Relaxed structures: Fm-3m Co2FeSi(100) on P-6m2 WC(10-10)

1 cell of Co2FeSi(100) on 2 of WC(10-10), with [01-1] along [1-213]; the film is strained by +4.0% and +1.4% in the plane and −3.0% along its normal. The learned potential PET-MAD placed the film on the substrate, for up to three pairs of terminations. DFT then relaxed up to 6 Å on each side of the interface, with the rest of the substrate held and the rest of the film rigid, and the same atoms of each slab alone.

The interface (10 C, 10 Co, 5 Fe, 5 Si and 10 W atoms), relaxed in r2SCAN+rVV10:
40
Lattice="2.8329 2.9049 0 -2.8329 2.9049 0 0 0 38.4" pbc="T T F"
W -0.002 2.905 6.938
W 2.83 2.905 6.938
C 1.413 1.452 7.664
C 1.413 4.357 7.664
W -0.001 1.452 9.368
W -0.002 4.357 9.368
C -1.421 2.905 10.225
C 1.411 2.905 10.225
W 0 0 11.899
W 0 2.905 11.899
C -1.416 1.453 12.737
C 1.416 1.453 12.737
W 0 1.452 14.413
W 0 4.357 14.41
C -1.416 2.905 15.253
C 1.417 2.905 15.253
W 0 0.014 16.927
W 0 2.891 16.927
C -1.415 4.357 17.751
C 1.415 4.357 17.75
Fe -0.001 1.453 19.286
Si 0 4.357 19.27
Co -1.418 2.902 20.737
Co 1.416 2.907 20.737
Si 0 1.452 22.033
Fe -0.003 4.356 22.048
Co -1.417 2.903 23.428
Co 1.416 2.906 23.428
Fe -0.001 1.452 24.775
Si -0.001 4.357 24.775
Co -1.417 2.904 26.13
Co 1.416 2.904 26.13
Si -0.001 1.452 27.486
Fe -0.001 4.357 27.486
Co -1.417 2.904 28.841
Co 1.416 2.904 28.841
Fe -0.001 1.452 30.197
Si -0.001 4.357 30.197
Co -1.417 2.904 31.552
Co 1.416 2.904 31.552

The strained slab of Fm-3m Co2FeSi(100) alone (10 Co, 5 Fe and 5 Si atoms), relaxed in r2SCAN+rVV10:
20
Lattice="2.8329 2.9049 0 -2.8329 2.9049 0 0 0 25.6" pbc="T T F"
Fe 0.004 1.45 6.671
Si 0.004 4.355 6.704
Co -1.412 2.903 8.018
Co 1.421 2.903 8.018
Si 0.004 1.45 9.395
Fe 0.004 4.355 9.393
Co -1.412 2.903 10.758
Co 1.421 2.903 10.758
Fe 0.004 1.45 12.122
Si 0.004 4.355 12.122
Co -1.412 2.903 13.478
Co 1.421 2.903 13.478
Si 0.004 1.45 14.833
Fe 0.004 4.355 14.833
Co -1.412 2.903 16.189
Co 1.421 2.903 16.189
Fe 0.004 1.45 17.544
Si 0.004 4.355 17.544
Co -1.412 2.903 18.899
Co 1.421 2.903 18.899

The interface (10 C, 10 Co, 5 Fe, 5 Si and 10 W atoms), relaxed in r2SCAN+rVV10:
40
Lattice="2.8329 2.9049 0 -2.8329 2.9049 0 0 0 38.4" pbc="T T F"
W -0.002 2.905 6.97
W 2.83 2.905 6.97
C 1.413 1.452 7.696
C 1.413 4.357 7.696
W -0.001 1.452 9.401
W -0.002 4.357 9.401
C -1.421 2.905 10.257
C 1.411 2.905 10.257
W 0 0 11.931
W 0 2.905 11.931
C -1.416 1.453 12.769
C 1.416 1.453 12.769
W 0.001 1.452 14.445
W 0.001 4.357 14.445
C -1.415 2.905 15.292
C 1.418 2.905 15.293
W -2.832 2.905 16.97
W 0.003 2.905 16.97
C -1.414 1.451 17.763
C 1.419 1.454 17.763
Co 0.004 1.453 19.238
Co 0.004 4.358 19.238
Si -1.411 2.905 20.545
Fe 1.421 2.905 20.545
Co 0.006 1.452 21.919
Co 0.006 4.358 21.919
Fe -1.41 2.905 23.263
Si 1.422 2.905 23.262
Co 0.006 1.453 24.635
Co 0.006 4.358 24.635
Si -1.41 2.905 25.99
Fe 1.423 2.905 25.99
Co 0.006 1.453 27.346
Co 0.006 4.358 27.346
Fe -1.41 2.905 28.701
Si 1.423 2.905 28.701
Co 0.006 1.453 30.056
Co 0.006 4.358 30.056
Si -1.41 2.905 31.412
Fe 1.423 2.905 31.412

The strained slab of Fm-3m Co2FeSi(100) alone (10 Co, 5 Fe and 5 Si atoms), relaxed in r2SCAN+rVV10:
20
Lattice="2.8329 2.9049 0 -2.8329 2.9049 0 0 0 25.6" pbc="T T F"
Co 0.007 1.455 6.792
Co 0.007 4.36 6.792
Si -1.409 2.907 7.974
Fe 1.423 2.907 7.993
Co 0.007 1.454 9.446
Co 0.008 4.36 9.446
Fe -1.409 2.907 10.731
Si 1.423 2.907 10.729
Co 0.007 1.455 12.122
Co 0.007 4.36 12.122
Si -1.409 2.907 13.478
Fe 1.424 2.907 13.478
Co 0.007 1.455 14.833
Co 0.007 4.36 14.833
Fe -1.409 2.907 16.189
Si 1.424 2.907 16.189
Co 0.007 1.455 17.544
Co 0.007 4.36 17.544
Si -1.409 2.907 18.899
Fe 1.424 2.907 18.899
